Relaxed point defects in Sn5ZrZnO13 (C2/m)

Each is one defect in a periodic cell, named by the atoms that it adds and removes. Nearby atoms may have rearranged, and its site needn't be the most stable one. Unless it was free, the lattice is the bulk crystal's, which may come from another functional.

Zn in place of one O atom (O103Sn40Zn9Zr8, charge +3, atomic moments summing to 0.7 μB), loosely relaxed in r2SCAN:
160
Lattice="-0.4935 -6.4234 6.7623 0.4935 -6.4234 -6.7623 22.7428 -1.6059 0.0767" pbc="T T T"
O 12.631 -8.051 -5.856
Sn 14.682 -8.04 -5.623
O 16.716 -8.042 -5.5
Zn 11.655 -6.425 -5.472
O 19.338 -8.02 -5.341
Sn 21.41 -8.029 -5.146
Sn 2.024 -8.037 -4.956
O 0.734 -6.426 -5.044
O 3.342 -6.424 -4.875
Sn 5.351 -6.423 -4.682
Zr 8.707 -8.009 -4.465
O 14.519 -9.653 -4.353
O 7.435 -6.425 -4.423
O 14.491 -6.423 -4.352
O 10.119 -6.424 -4.348
O 21.3 -9.636 -3.836
O 21.302 -6.423 -3.84
O 5.354 -8.036 -3.368
O 5.353 -4.81 -3.368
O 17.883 -9.621 -3.34
O 17.835 -6.425 -3.345
O 1.945 -8.028 -2.881
O 1.942 -4.818 -2.882
Zn 11.078 -4.229 -2.555
Zn 11.08 -8.617 -2.546
O 13.065 -11.408 -2.425
O 12.904 -8.061 -2.443
O 12.902 -4.784 -2.445
Zr 14.344 -9.616 -2.291
O 8.96 -8.011 -2.321
Zr 14.247 -6.421 -2.289
O 8.957 -4.836 -2.323
Zr 14.344 -3.23 -2.291
O 15.632 -8.011 -2.179
O 15.633 -4.834 -2.179
O 15.775 -11.108 -2.142
Sn 17.861 -11.215 -2.017
Sn 17.759 -8.021 -2.025
Sn 17.76 -4.827 -2.026
O 19.883 -11.257 -1.857
O 19.835 -8.028 -1.868
O 19.836 -4.82 -1.866
Sn 21.167 -9.621 -1.764
Sn 21.143 -6.424 -1.767
Sn 21.169 -3.227 -1.763
O 22.492 -11.223 -1.668
O 22.474 -8.021 -1.67
O 22.475 -4.828 -1.67
Sn 1.804 -9.634 -1.571
Sn 1.789 -6.423 -1.575
Sn 1.791 -3.214 -1.573
O 3.895 -9.644 -1.382
O 3.896 -6.424 -1.4
O 3.89 -3.206 -1.382
Sn 5.179 -11.244 -1.299
Sn 5.159 -8.032 -1.305
Sn 5.156 -4.816 -1.305
O 6.535 -9.614 -1.237
O 6.55 -6.424 -1.242
O 6.533 -3.234 -1.238
Zn 11.673 -11.28 -1.101
Sn 8.556 -9.65 -1.027
Sn 8.544 -6.422 -0.999
Sn 8.554 -3.199 -1.027
O 10.621 -9.629 -0.894
O 10.62 -3.222 -0.898
O 17.567 -12.847 -0.738
O 17.704 -9.617 -0.708
O 17.648 -6.424 -0.714
O 17.702 -3.231 -0.708
O 1.711 -11.241 -0.262
O 1.735 -8.026 -0.262
O 1.732 -4.82 -0.262
O 1.718 -1.611 -0.259
O 14.278 -12.845 -0.179
O 14.124 -9.624 -0.207
O 14.14 -6.422 -0.195
O 14.124 -3.221 -0.208
O 21.039 -12.846 0.305
O 8.467 -11.238 0.279
O 21.012 -9.631 0.307
O 8.557 -8.061 0.296
O 21.011 -6.425 0.31
O 8.557 -4.786 0.297
O 21.013 -3.217 0.308
O 8.467 -1.612 0.279
Zn 11.059 -6.424 0.394
O 5.128 -11.236 0.781
O 5.112 -8.021 0.768
O 5.111 -4.825 0.768
O 5.126 -1.611 0.781
O 12.138 -11.223 0.908
Sn 14.19 -11.228 1.14
Zn 11.196 -9.53 1.119
Sn 14.169 -8.02 1.111
Sn 14.167 -4.824 1.109
Zn 11.192 -3.32 1.116
O 16.214 -8.035 1.239
O 16.212 -4.812 1.239
O 16.223 -11.225 1.264
O 12.082 -7.846 1.251
O 12.082 -5.001 1.251
Sn 17.548 -12.845 1.354
O 18.847 -11.25 1.422
Sn 17.569 -9.629 1.358
Sn 17.539 -6.424 1.359
Sn 17.565 -3.216 1.357
O 18.842 -8.015 1.488
O 18.838 -4.83 1.487
Sn 20.922 -11.241 1.617
Sn 20.927 -8.028 1.621
Sn 20.92 -4.822 1.621
O 0.25 -9.623 1.715
O 0.258 -6.426 1.713
O 0.249 -3.222 1.714
Sn 1.529 -11.234 1.805
Sn 1.562 -8.024 1.808
Sn 1.558 -4.823 1.809
O 2.879 -9.639 1.892
O 2.894 -6.422 1.903
O 2.878 -3.211 1.899
Sn 4.916 -9.623 2.081
Sn 4.947 -6.423 2.083
Sn 4.916 -3.224 2.081
Zr 8.212 -11.264 2.297
O 7.034 -9.59 2.286
O 7.089 -6.423 2.266
O 7.034 -3.258 2.287
O 14.025 -9.614 2.41
Zr 8.399 -8.013 2.394
O 9.829 -6.424 2.378
Zr 8.401 -4.834 2.395
O 9.783 -9.743 2.535
O 14.111 -6.421 2.479
O 9.785 -3.105 2.538
O 20.807 -9.636 2.927
Zn 11.875 -6.423 2.895
O 20.833 -6.425 2.935
O 17.391 -9.65 3.423
O 4.874 -8.022 3.397
O 17.281 -6.424 3.438
O 4.876 -4.824 3.398
O 1.455 -8.032 3.884
O 1.446 -4.819 3.886
O 12.571 -7.862 4.338
O 8.239 -8.031 4.433
O 8.239 -4.818 4.434
O 15.281 -8.161 4.622
Zr 14.281 -6.422 4.597
Sn 17.369 -8.057 4.746
O 19.39 -8.014 4.909
Sn 20.727 -6.424 5.003
O 21.999 -8.047 5.094
Sn 1.313 -6.428 5.193
O 3.4 -6.423 5.394
Sn 4.68 -8.03 5.462
O 6.032 -6.426 5.552
Zn 11.178 -7.994 5.659
Sn 8.064 -6.425 5.719
O 10.078 -6.425 5.979

Zn in place of one Zr atom (O104Sn40Zn9Zr7, charge -2), loosely relaxed in r2SCAN:
160
Lattice="-0.4935 -6.4234 6.7623 0.4935 -6.4234 -6.7623 22.7428 -1.6059 0.0767" pbc="T T T"
O 12.706 -8.028 -5.905
Sn 14.718 -8.028 -5.646
Zn 11.645 -6.406 -5.507
O 16.782 -8.028 -5.449
Sn 18.093 -6.424 -5.376
O 19.392 -8.031 -5.29
Sn 21.449 -8.03 -5.125
O 0.747 -6.425 -5.041
Sn 2.075 -8.03 -4.945
O 3.35 -6.426 -4.855
Sn 5.441 -6.423 -4.682
O 7.42 -6.478 -4.501
Zr 8.831 -7.93 -4.405
Zn 8.805 -4.818 -4.407
O 14.596 -9.634 -4.336
O 10.21 -6.486 -4.338
O 14.599 -6.422 -4.337
O 21.327 -9.636 -3.812
O 21.327 -6.425 -3.813
O 5.217 -8.039 -3.371
O 5.222 -4.819 -3.373
O 17.97 -9.635 -3.31
O 17.971 -6.423 -3.311
O 1.866 -8.031 -2.88
O 1.865 -4.819 -2.881
O 8.678 -4.817 -2.372
O 13.131 -11.239 -2.27
Zr 14.447 -9.633 -2.264
O 8.66 -8.068 -2.322
O 13.133 -8.029 -2.271
Zr 14.442 -6.422 -2.264
O 13.129 -4.816 -2.272
Zr 14.442 -3.21 -2.264
O 15.812 -11.239 -2.185
O 15.811 -8.027 -2.188
O 15.809 -4.816 -2.188
Sn 17.84 -11.241 -1.998
Sn 17.839 -8.029 -1.999
Sn 17.838 -4.817 -1.999
O 19.889 -11.242 -1.833
O 19.888 -8.03 -1.832
O 19.888 -4.819 -1.832
Sn 21.192 -9.636 -1.743
O 22.482 -8.031 -1.651
Sn 21.193 -6.424 -1.744
O 22.482 -4.818 -1.652
Sn 21.191 -3.213 -1.744
O 22.482 -11.242 -1.65
Sn 1.801 -9.637 -1.565
Sn 1.801 -6.424 -1.566
Sn 1.801 -3.214 -1.566
O 3.83 -9.64 -1.4
O 3.83 -6.422 -1.398
O 3.83 -3.216 -1.398
Sn 5.152 -11.242 -1.301
Sn 5.145 -8.031 -1.308
Sn 5.152 -4.819 -1.315
Zn 11.497 -4.815 -1.272
Zn 11.543 -11.237 -1.198
O 6.44 -9.634 -1.218
Zn 11.539 -8.032 -1.21
O 6.44 -6.428 -1.233
O 6.44 -3.209 -1.233
Sn 8.51 -6.408 -1.096
Sn 8.511 -3.227 -1.096
Sn 8.504 -9.651 -0.98
O 10.574 -9.633 -0.806
O 10.57 -6.427 -0.819
O 10.571 -3.203 -0.818
O 17.746 -12.847 -0.679
O 17.747 -9.634 -0.679
O 17.744 -6.423 -0.68
O 17.745 -3.211 -0.68
O 1.662 -11.243 -0.256
O 1.664 -8.03 -0.257
O 1.66 -4.819 -0.257
O 1.664 -1.608 -0.257
O 14.396 -12.846 -0.178
O 14.396 -9.633 -0.178
O 14.391 -6.421 -0.178
O 14.39 -3.211 -0.179
O 8.415 -7.995 0.25
O 8.408 -4.817 0.243
O 8.415 -1.638 0.249
O 21.036 -12.848 0.324
O 8.425 -11.239 0.305
O 21.035 -9.636 0.324
O 21.037 -6.424 0.324
O 21.035 -3.213 0.324
O 4.946 -8.022 0.747
O 4.946 -1.615 0.747
O 4.948 -11.242 0.751
O 4.972 -4.818 0.75
O 12.224 -11.241 0.854
O 12.213 -8.03 0.857
O 12.199 -4.818 0.86
Sn 14.234 -11.24 1.116
Sn 14.226 -8.027 1.116
Sn 14.215 -4.816 1.114
Zn 11.139 -6.429 1.218
Zn 11.14 -3.206 1.219
O 16.293 -11.241 1.314
Zn 11.154 -9.652 1.258
O 16.289 -8.029 1.314
O 16.284 -4.817 1.313
Sn 17.599 -9.634 1.387
Sn 17.592 -6.422 1.386
Sn 17.593 -3.212 1.386
O 18.9 -11.241 1.472
O 18.897 -8.027 1.473
O 18.896 -4.818 1.473
Sn 20.957 -11.242 1.638
Sn 20.954 -8.03 1.638
Sn 20.953 -4.818 1.638
O 0.254 -9.637 1.721
O 0.251 -6.427 1.721
O 0.251 -3.211 1.721
Sn 1.583 -11.242 1.817
Sn 1.582 -8.031 1.817
Sn 1.57 -4.818 1.816
O 2.856 -9.635 1.907
O 2.852 -6.419 1.907
O 2.852 -3.218 1.906
Sn 4.948 -9.638 2.08
Sn 4.938 -6.426 2.079
Sn 4.938 -3.211 2.079
O 6.926 -9.582 2.261
O 6.948 -6.42 2.259
O 6.948 -3.214 2.259
O 9.72 -9.569 2.428
O 14.105 -9.634 2.426
Zr 8.337 -8.129 2.359
O 9.645 -6.409 2.367
O 14.103 -6.421 2.426
Zr 8.3 -4.818 2.351
O 9.645 -3.226 2.366
O 20.832 -9.636 2.95
O 20.835 -6.424 2.95
O 4.724 -8.021 3.391
O 4.752 -4.818 3.392
O 17.478 -9.635 3.451
O 17.476 -6.423 3.452
O 1.373 -8.03 3.882
O 1.369 -4.819 3.882
O 8.166 -7.988 4.442
O 8.164 -4.816 4.441
O 12.639 -8.024 4.49
Zr 13.954 -6.421 4.498
O 15.317 -8.029 4.575
Sn 17.346 -8.029 4.763
O 19.395 -8.03 4.929
Sn 20.7 -6.425 5.019
O 21.989 -8.031 5.112
Sn 1.308 -6.425 5.197
O 3.337 -6.422 5.362
Sn 4.652 -8.03 5.453
Zn 11.045 -8.019 5.548
O 5.947 -6.426 5.544
Sn 8.011 -6.404 5.782
O 10.08 -6.419 5.954

Zn in place of one Sn atom (O104Sn39Zn9Zr8, charge -2), relaxed in r2SCAN:
160
Lattice="-0.4935 -6.4234 6.7623 0.4935 -6.4234 -6.7623 22.7428 -1.6059 0.0767" pbc="T T T"
O 12.697 -8.029 -5.881
Sn 14.716 -8.028 -5.63
Zn 11.641 -6.424 -5.545
O 16.78 -8.027 -5.442
Sn 18.087 -6.424 -5.368
O 19.388 -8.031 -5.282
Sn 21.441 -8.03 -5.121
O 0.74 -6.425 -5.046
Sn 2.059 -8.031 -4.946
O 3.34 -6.425 -4.858
Sn 5.42 -6.425 -4.689
O 7.439 -6.425 -4.523
Zr 8.806 -8.032 -4.357
O 10.15 -6.426 -4.391
Zr 8.807 -4.819 -4.358
O 14.602 -9.631 -4.323
O 14.595 -6.422 -4.323
O 21.329 -9.636 -3.809
O 21.328 -6.425 -3.809
O 5.241 -8.034 -3.39
O 5.24 -4.817 -3.39
O 17.97 -9.634 -3.302
O 17.972 -6.423 -3.302
O 1.86 -8.031 -2.884
O 1.861 -4.819 -2.884
O 8.684 -8.097 -2.37
O 8.69 -4.753 -2.37
O 13.141 -11.244 -2.27
Zr 14.445 -9.631 -2.25
O 13.127 -8.035 -2.272
O 13.125 -4.809 -2.271
O 15.816 -11.236 -2.168
O 15.808 -8.024 -2.171
Zr 14.428 -6.422 -2.248
O 15.807 -4.82 -2.171
Zr 14.443 -3.213 -2.25
Sn 17.843 -11.24 -1.989
Sn 17.837 -8.028 -1.99
Sn 17.835 -4.818 -1.99
O 19.893 -11.241 -1.828
O 19.89 -8.031 -1.828
O 19.889 -4.82 -1.828
Sn 21.197 -9.636 -1.738
Sn 21.194 -6.424 -1.739
Sn 21.193 -3.215 -1.739
O 22.489 -11.243 -1.647
Sn 1.813 -9.633 -1.565
O 22.486 -8.03 -1.647
Sn 1.807 -6.425 -1.565
O 22.488 -4.818 -1.647
Sn 1.812 -3.218 -1.565
O 3.844 -9.621 -1.403
O 3.826 -6.426 -1.403
O 3.844 -3.23 -1.403
Sn 5.151 -11.237 -1.315
Sn 5.196 -8.01 -1.31
Zn 11.481 -8.01 -1.269
Sn 5.195 -4.84 -1.31
Zn 11.473 -4.838 -1.276
Zn 11.552 -11.245 -1.218
O 6.444 -9.649 -1.235
O 6.447 -6.425 -1.233
O 6.444 -3.202 -1.235
Zn 8.505 -6.424 -1.055
Sn 8.517 -9.618 -1.049
Sn 8.518 -3.232 -1.049
O 10.591 -9.65 -0.823
O 10.563 -6.424 -0.84
O 10.593 -3.195 -0.824
O 17.753 -12.846 -0.67
O 17.751 -9.634 -0.67
O 17.75 -6.423 -0.67
O 17.751 -3.212 -0.67
O 1.672 -11.242 -0.256
O 1.658 -8.032 -0.254
O 1.658 -4.819 -0.254
O 1.672 -1.609 -0.256
O 14.381 -12.846 -0.165
O 14.381 -9.637 -0.165
O 14.38 -6.422 -0.166
O 14.379 -3.208 -0.165
O 21.035 -12.848 0.328
O 8.424 -11.246 0.253
O 21.036 -9.635 0.329
O 8.431 -8.093 0.279
O 21.035 -6.425 0.329
O 8.432 -4.757 0.279
O 21.035 -3.213 0.329
O 8.423 -1.603 0.254
O 4.964 -11.246 0.746
O 4.964 -1.606 0.747
O 4.966 -8.035 0.757
O 4.966 -4.816 0.757
O 12.204 -11.244 0.881
O 12.2 -8.03 0.882
O 12.2 -4.822 0.887
Sn 14.223 -11.24 1.132
Sn 14.207 -8.027 1.13
Zn 11.08 -6.424 1.111
Sn 14.207 -4.817 1.13
Zn 11.144 -9.626 1.199
Zn 11.144 -3.225 1.198
O 16.286 -11.243 1.321
O 16.28 -8.031 1.317
O 16.279 -4.815 1.316
Sn 17.587 -9.634 1.394
Sn 17.581 -6.423 1.394
Sn 17.587 -3.213 1.394
O 18.894 -11.239 1.481
O 18.891 -8.028 1.483
O 18.891 -4.819 1.483
Sn 20.948 -11.242 1.642
Sn 20.945 -8.03 1.642
Sn 20.945 -4.819 1.642
O 0.246 -9.637 1.722
O 0.245 -6.425 1.727
O 0.245 -3.213 1.722
Sn 1.567 -11.243 1.816
Sn 1.565 -8.031 1.815
Sn 1.565 -4.819 1.815
O 2.845 -9.636 1.904
O 2.846 -6.425 1.903
O 2.845 -3.213 1.904
Sn 4.924 -9.638 2.071
Sn 4.925 -6.426 2.068
Sn 4.923 -3.214 2.071
O 6.938 -9.64 2.252
Zr 8.32 -8.031 2.278
O 6.94 -6.426 2.263
Zr 8.319 -4.822 2.278
O 6.938 -3.212 2.251
O 9.664 -9.645 2.376
O 14.107 -9.636 2.44
O 9.653 -6.426 2.373
O 14.124 -6.423 2.44
O 9.663 -3.207 2.376
O 20.834 -9.636 2.954
O 20.835 -6.425 2.955
O 4.745 -8.03 3.381
O 4.745 -4.822 3.382
O 17.477 -9.636 3.46
O 17.476 -6.423 3.461
O 1.38 -8.032 3.882
O 1.38 -4.818 3.882
O 8.176 -8.027 4.41
O 8.175 -4.823 4.41
O 12.647 -8.022 4.492
Zr 13.966 -6.422 4.506
O 15.322 -8.032 4.594
Sn 17.349 -8.03 4.773
O 19.4 -8.03 4.934
Sn 20.702 -6.424 5.024
O 21.993 -8.032 5.116
Sn 1.31 -6.425 5.197
Sn 4.657 -8.037 5.448
O 3.341 -6.426 5.358
Zn 11.059 -8.02 5.546
O 5.946 -6.425 5.529
Sn 8.016 -6.425 5.709
O 10.083 -6.421 5.946

Zr in place of one O atom (O103Sn40Zn8Zr9, charge +2), loosely relaxed in r2SCAN:
160
Lattice="-0.4935 -6.4234 6.7623 0.4935 -6.4234 -6.7623 22.7428 -1.6059 0.0767" pbc="T T T"
O 12.677 -8.029 -5.912
Sn 14.708 -8.035 -5.669
O 16.741 -8.059 -5.451
Zn 11.703 -6.423 -5.523
Sn 17.975 -6.422 -5.372
O 19.318 -7.996 -5.282
O 0.592 -6.72 -5.199
Sn 21.296 -8.098 -5.086
Sn 2.081 -8.048 -4.85
Sn 5.567 -6.5 -4.836
O 3.478 -6.449 -4.626
O 7.527 -6.428 -4.581
O 14.543 -9.639 -4.368
Zr 8.873 -8.051 -4.434
O 10.18 -6.434 -4.387
O 14.563 -6.425 -4.37
O 21.259 -9.664 -3.756
O 21.461 -6.423 -3.797
O 5.402 -8.015 -3.411
Zr 3.324 -4.818 -3.366
O 5.404 -4.819 -3.43
O 17.969 -9.643 -3.301
O 17.917 -6.423 -3.313
O 1.893 -7.963 -2.794
O 8.674 -8.037 -2.368
O 8.647 -4.821 -2.368
O 13.101 -11.248 -2.316
Zr 14.422 -9.638 -2.294
O 13.098 -8.026 -2.323
Zr 14.432 -6.424 -2.298
O 13.107 -4.819 -2.339
O 15.782 -11.231 -2.199
O 15.772 -8.035 -2.199
O 15.774 -4.811 -2.198
Sn 17.81 -11.245 -1.987
Sn 17.79 -8.028 -1.998
Sn 17.791 -4.816 -1.998
O 19.85 -8.017 -1.873
O 19.849 -4.828 -1.874
O 19.876 -11.287 -1.739
Sn 21.104 -9.644 -1.699
Sn 21.106 -6.422 -1.708
Sn 21.104 -3.202 -1.699
O 22.489 -11.201 -1.587
O 22.42 -8.029 -1.57
O 3.908 -6.247 -1.625
O 22.42 -4.815 -1.571
O 3.909 -3.39 -1.625
Sn 1.792 -9.607 -1.535
O 3.856 -9.62 -1.426
Sn 5.159 -8.016 -1.386
Sn 1.678 -6.404 -1.369
Sn 1.679 -3.229 -1.371
Sn 5.169 -11.242 -1.333
Zn 11.571 -11.24 -1.204
O 6.456 -9.623 -1.2
Zn 11.586 -8.041 -1.187
O 6.529 -6.476 -1.229
Sn 5.425 -4.819 -1.167
Zn 11.627 -4.823 -1.176
O 6.53 -3.162 -1.228
Sn 8.527 -9.639 -1.056
Sn 8.596 -6.437 -1.059
Sn 8.597 -3.205 -1.058
O 10.556 -9.639 -0.824
O 10.595 -6.417 -0.817
O 10.598 -3.222 -0.821
O 17.686 -12.845 -0.663
O 17.739 -9.632 -0.671
O 17.733 -6.422 -0.677
O 17.74 -3.211 -0.671
O 1.666 -11.24 -0.257
O 14.345 -12.847 -0.199
O 14.324 -9.632 -0.205
O 1.836 -8.022 -0.161
O 14.331 -6.422 -0.207
O 14.322 -3.217 -0.206
O 1.836 -1.613 -0.161
O 1.712 -4.816 -0.052
O 8.418 -11.244 0.243
O 8.444 -8.032 0.243
O 8.357 -4.821 0.219
O 8.447 -1.609 0.243
O 20.893 -9.589 0.344
O 20.893 -3.256 0.344
O 21.283 -12.846 0.442
O 21.042 -6.422 0.364
O 4.99 -11.243 0.723
O 4.96 -7.946 0.672
O 4.96 -1.691 0.672
O 12.185 -11.244 0.846
O 4.991 -4.819 0.787
O 12.193 -8.028 0.854
O 12.2 -4.822 0.861
Sn 14.214 -11.236 1.095
Sn 14.231 -8.027 1.095
Sn 14.236 -4.82 1.099
Zn 11.22 -9.634 1.242
O 16.247 -11.211 1.311
O 16.269 -8.02 1.302
Zn 11.231 -6.424 1.27
O 16.271 -4.824 1.304
Zn 11.232 -3.218 1.265
Sn 17.566 -9.615 1.392
Sn 17.58 -6.423 1.396
Sn 17.568 -3.229 1.393
O 18.824 -11.272 1.479
O 18.876 -8.016 1.51
O 18.877 -4.829 1.51
Sn 0.788 -11.239 1.571
O 0.098 -9.336 1.564
Sn 20.802 -11.171 1.676
Sn 20.926 -8.015 1.68
Sn 20.926 -4.83 1.68
O 0.254 -6.432 1.793
O 0.255 -3.2 1.795
Sn 5.073 -9.562 1.925
Sn 1.586 -8.008 1.912
O 2.878 -6.42 2.031
Sn 1.529 -4.817 1.963
O 2.878 -3.214 2.032
O 2.984 -9.609 2.135
Sn 4.937 -6.418 2.104
Sn 4.937 -3.219 2.104
O 7.033 -9.635 2.182
O 6.97 -6.441 2.214
O 6.97 -3.199 2.214
Zr 8.407 -11.243 2.33
Zr 8.38 -8.013 2.328
O 9.658 -6.397 2.338
Zr 8.304 -4.82 2.324
O 9.659 -3.243 2.336
O 9.689 -9.63 2.372
O 14.053 -9.63 2.394
O 14.067 -6.425 2.397
O 20.765 -9.604 3.007
O 20.874 -6.423 3.004
O 4.907 -8.046 3.351
O 4.841 -4.818 3.398
O 17.475 -9.625 3.461
O 17.459 -6.422 3.467
O 1.4 -8.093 3.968
O 1.397 -4.817 3.968
O 8.182 -8.028 4.394
O 12.61 -8.019 4.447
O 8.128 -4.82 4.394
Zr 13.935 -9.629 4.465
Zr 13.951 -6.422 4.472
O 15.29 -8.035 4.564
Sn 17.317 -8.022 4.775
O 19.383 -7.981 5.024
Sn 20.723 -6.422 5.063
O 21.995 -8.067 5.176
Sn 1.298 -6.45 5.228
O 3.362 -6.441 5.337
Sn 4.666 -8.045 5.377
Zn 11.087 -8.017 5.566
O 5.963 -6.439 5.56
Sn 8.032 -6.425 5.705
O 10.06 -6.419 5.936

Zr in place of one O atom (O103Sn40Zn8Zr9, charge +4), loosely relaxed in r2SCAN:
160
Lattice="-0.4935 -6.4234 6.7623 0.4935 -6.4234 -6.7623 22.7428 -1.6059 0.0767" pbc="T T T"
Sn 14.682 -8.03 -5.516
O 16.7 -8.031 -5.421
O 12.586 -7.856 -5.254
Sn 18.045 -6.423 -5.325
O 19.325 -8.013 -5.191
Sn 21.424 -8.027 -5.101
Sn 2.047 -8.029 -4.952
O 0.743 -6.427 -5.046
O 3.371 -6.422 -4.856
Sn 5.414 -6.423 -4.712
O 7.546 -6.425 -4.558
Zr 8.783 -8.071 -4.471
O 10.366 -6.423 -4.382
O 14.487 -9.64 -4.258
O 14.528 -6.425 -4.099
O 21.277 -9.641 -3.799
O 21.322 -6.422 -3.787
Zr 12.323 -6.424 -3.586
O 5.388 -8.032 -3.4
O 5.392 -4.815 -3.398
O 17.902 -9.665 -3.275
O 17.676 -6.423 -3.243
O 1.923 -8.033 -2.88
O 1.909 -4.818 -2.878
O 12.949 -11.259 -2.376
O 8.754 -8.032 -2.397
O 8.75 -4.819 -2.396
O 13.092 -7.842 -2.286
O 13.092 -5.006 -2.287
Zr 14.293 -9.669 -2.195
Zr 14.293 -3.178 -2.195
O 15.647 -11.242 -2.094
O 15.8 -8.244 -2.069
O 15.801 -4.601 -2.069
Sn 17.782 -11.253 -1.952
Zn 11.086 -11.091 -2
Sn 17.885 -8.081 -1.954
Zr 15.023 -6.421 -1.985
Sn 17.884 -4.765 -1.953
O 19.839 -11.248 -1.818
O 19.882 -8 -1.804
O 19.881 -4.846 -1.805
Sn 21.178 -9.651 -1.724
Sn 21.247 -6.423 -1.72
Sn 21.175 -3.195 -1.724
O 22.471 -11.249 -1.633
Sn 1.794 -9.636 -1.57
O 22.491 -8.052 -1.637
Sn 1.814 -6.429 -1.57
O 22.488 -4.792 -1.636
Sn 1.808 -3.209 -1.569
O 3.888 -9.627 -1.416
O 3.897 -6.423 -1.424
O 3.893 -3.223 -1.416
Sn 5.145 -11.234 -1.337
Sn 5.169 -8.031 -1.334
O 6.521 -6.426 -1.254
Sn 5.175 -4.82 -1.334
O 6.536 -9.644 -1.236
O 6.537 -3.204 -1.235
Sn 8.538 -6.427 -1.142
Sn 8.555 -3.241 -1.05
Sn 8.554 -9.608 -1.05
O 10.642 -9.56 -0.85
Zn 11.418 -7.693 -0.948
Zn 11.417 -5.16 -0.95
O 10.641 -3.294 -0.852
O 17.385 -6.424 -0.713
O 17.619 -12.846 -0.637
O 17.709 -9.663 -0.63
O 17.709 -3.182 -0.63
O 1.73 -11.241 -0.258
O 1.73 -8.031 -0.257
O 1.714 -4.819 -0.262
O 1.735 -1.604 -0.258
O 14.086 -9.688 -0.109
O 14.325 -6.423 -0.093
O 14.084 -3.159 -0.109
O 14.093 -12.847 -0.047
O 8.577 -11.278 0.211
O 8.564 -7.974 0.214
O 8.561 -4.876 0.212
O 8.579 -1.573 0.212
O 20.982 -12.846 0.35
O 20.977 -9.638 0.344
O 21.02 -6.423 0.337
O 20.976 -3.208 0.344
Zn 11.076 -12.845 0.585
O 5.101 -11.247 0.736
O 5.097 -8.025 0.741
O 5.101 -4.824 0.741
O 5.1 -1.602 0.736
O 12.112 -7.993 0.938
O 12.112 -4.857 0.936
Zn 11.188 -9.711 1.134
Zn 11.188 -3.14 1.132
Sn 14.189 -11.241 1.247
Sn 14.167 -8.056 1.193
Sn 14.167 -4.791 1.194
O 16.208 -11.238 1.341
Sn 17.578 -9.634 1.431
O 16.19 -8.05 1.354
O 18.824 -7.998 1.446
Sn 17.515 -6.422 1.419
O 16.19 -4.796 1.353
O 18.825 -4.847 1.445
Sn 17.578 -3.211 1.43
O 12.095 -11.416 1.508
O 18.831 -11.256 1.571
Sn 20.932 -11.242 1.661
O 0.249 -9.632 1.72
Sn 20.923 -8.025 1.651
O 0.243 -6.426 1.724
Sn 20.924 -4.821 1.652
O 0.244 -3.208 1.72
Sn 1.55 -11.242 1.811
Sn 1.552 -8.027 1.81
Sn 1.545 -4.818 1.809
O 2.871 -9.638 1.9
O 2.873 -6.42 1.897
O 2.871 -3.213 1.89
Sn 4.907 -9.635 2.042
Zn 11.581 -6.424 1.989
Sn 4.906 -3.214 2.042
Sn 4.913 -6.424 2.057
O 7.017 -9.623 2.197
O 7.017 -3.224 2.197
Zr 8.287 -11.201 2.291
Zr 8.333 -8.018 2.267
O 7.019 -6.425 2.276
Zr 8.331 -4.83 2.267
O 9.686 -9.626 2.354
O 9.687 -3.225 2.352
O 13.994 -9.63 2.504
O 9.739 -6.424 2.498
O 13.802 -6.423 2.474
O 20.782 -9.628 2.963
O 20.792 -6.423 2.958
O 4.871 -8.038 3.367
O 4.872 -4.809 3.367
O 17.409 -9.604 3.488
O 17.304 -6.423 3.484
O 1.433 -8.027 3.884
O 1.427 -4.816 3.883
O 8.401 -8.093 4.384
O 12.455 -8.013 4.387
O 8.401 -4.757 4.385
Zr 13.853 -6.424 4.615
O 15.154 -8.028 4.668
Zn 10.591 -8.184 4.764
Sn 17.287 -8.015 4.811
O 19.345 -8.021 4.945
Sn 20.667 -6.423 5.038
O 21.978 -8.021 5.129
Sn 1.301 -6.422 5.192
O 3.392 -6.424 5.346
Sn 4.654 -8.036 5.425
O 6.017 -6.423 5.46
Sn 8.003 -6.426 5.619
O 10.101 -6.425 5.574
